Relaxed structures: CdTe/Zn0.1875Cd0.25Mg0.5625Te on CdTe(001)

Each layer is strained to the substrate's lattice, and an alloy is one quasirandom cell.

Bulk Zn0.1875Cd0.25Mg0.5625Te, strained in its (001) plane (4 Cd, 9 Mg, 16 Te and 3 Zn atoms), relaxed in r2SCAN+rVV10:
32
Lattice="9.232 0 0 0 9.232 0 0 0 12.4549" pbc="T T T"
Mg 0.003 4.622 0.807
Mg 4.563 4.621 0.803
Zn 0.03 9.203 0.8
Cd 4.578 9.216 0.789
Te 7.023 9.227 2.24
Te 6.91 4.626 2.317
Te 2.278 4.718 2.432
Te 2.204 9.159 2.364
Mg 2.295 2.305 3.877
Cd 6.981 2.28 3.894
Zn 2.275 6.965 3.9
Cd 6.953 6.961 3.922
Te 4.603 2.304 5.433
Te 4.506 6.939 5.389
Te 0.049 2.221 5.532
Te 0.105 7.007 5.479
Mg 0.01 4.62 6.982
Mg 4.607 4.622 6.984
Zn 0.036 9.214 6.992
Mg 4.611 9.231 6.982
Te 7.022 0.031 8.445
Te 6.937 4.6 8.542
Te 2.238 9.229 8.5
Te 2.296 4.592 8.577
Mg 2.256 2.265 10.132
Mg 6.976 2.285 10.135
Mg 2.256 6.933 10.087
Cd 6.962 6.974 10.109
Te 4.605 2.326 11.646
Te 4.578 6.897 11.636
Te 0.012 2.217 11.79
Te 0.027 6.998 11.763

A superlattice of the two layers (31 Cd, 12 Mg, 48 Te and 5 Zn atoms), relaxed in r2SCAN:
96
Lattice="9.232 0 0 0 9.232 0 0 0 38.2664" pbc="T T T"
Cd 0.019 4.639 0.84
Cd 4.591 4.641 0.785
Cd 0.018 9.212 0.834
Cd 4.591 9.216 0.818
Te 6.907 4.637 2.421
Te 6.916 9.219 2.431
Te 2.31 -0.001 2.487
Te 2.321 4.623 2.477
Cd 2.311 2.314 4.105
Cd 6.919 2.315 4.055
Cd 2.313 6.924 4.113
Cd 6.921 6.925 4.088
Te 4.629 2.311 5.723
Te 9.217 2.312 5.715
Te 4.625 6.926 5.737
Te 9.225 6.925 5.729
Cd 4.62 0.006 7.365
Cd 9.228 0.006 7.36
Cd 4.62 4.615 7.365
Cd 9.228 4.616 7.362
Te 2.308 0.003 8.997
Te 6.924 0.003 9.004
Te 2.308 4.619 8.996
Te 6.925 4.619 9.003
Cd 2.311 2.312 10.635
Cd 6.921 2.312 10.637
Cd 2.312 6.926 10.638
Cd 6.92 6.926 10.64
Te -0.001 2.311 12.265
Te 4.617 2.319 12.279
Te 4.617 6.919 12.287
Te 9.231 6.927 12.272
Cd 4.621 0.007 13.909
Cd 9.226 0.007 13.905
Cd 4.622 4.615 13.94
Cd 9.226 4.615 13.904
Te 2.306 0.008 15.53
Te 6.926 0.015 15.552
Te 2.289 4.611 15.552
Te 6.943 4.604 15.575
Cd 2.281 2.297 17.187
Cd 6.958 2.297 17.231
Cd 2.28 6.938 17.164
Cd 6.953 6.939 17.182
Te 4.597 2.35 18.813
Te 4.608 6.877 18.764
Te 0.027 2.22 18.905
Te 0.009 7.005 18.854
Mg 0.025 4.634 20.357
Mg 4.572 4.636 20.406
Zn 0.03 9.201 20.363
Cd 4.573 9.208 20.35
Te 7.024 9.227 21.804
Te 6.936 4.622 21.878
Te 2.2 9.148 21.928
Te 2.276 4.708 22.008
Mg 2.279 2.289 23.445
Cd 6.972 2.28 23.465
Zn 2.272 6.956 23.475
Cd 6.956 6.955 23.483
Te 4.587 2.301 25.001
Te 4.509 6.935 24.955
Te 0.043 2.224 25.102
Te 0.102 6.997 25.051
Mg 4.594 4.625 26.548
Zn 0.031 9.21 26.55
Mg 4.6 9.223 26.543
Mg 0.021 4.619 26.556
Te 7.011 0.019 27.998
Te 2.236 0.002 28.059
Te 2.298 4.606 28.147
Te 6.933 4.583 28.09
Mg 2.271 2.272 29.678
Mg 6.974 2.269 29.68
Mg 2.268 6.951 29.65
Cd 6.97 6.956 29.659
Te 4.612 2.32 31.189
Te 4.584 6.905 31.186
Te 0.018 2.217 31.328
Te 0.035 6.997 31.317
Mg 0.025 4.619 32.807
Mg 4.579 4.622 32.779
Zn 0.027 9.207 32.813
Cd 4.576 9.219 32.805
Te 6.911 4.617 34.285
Te 7.022 9.227 34.26
Te 2.308 4.702 34.412
Te 2.2 9.163 34.384
Mg 2.294 2.314 35.889
Cd 6.949 2.298 35.898
Zn 2.281 6.944 35.888
Cd 6.934 6.933 35.91
Te 0.103 6.92 37.431
Te 4.498 6.946 37.388
Te 0.036 2.315 37.503
Te 4.589 2.297 37.458
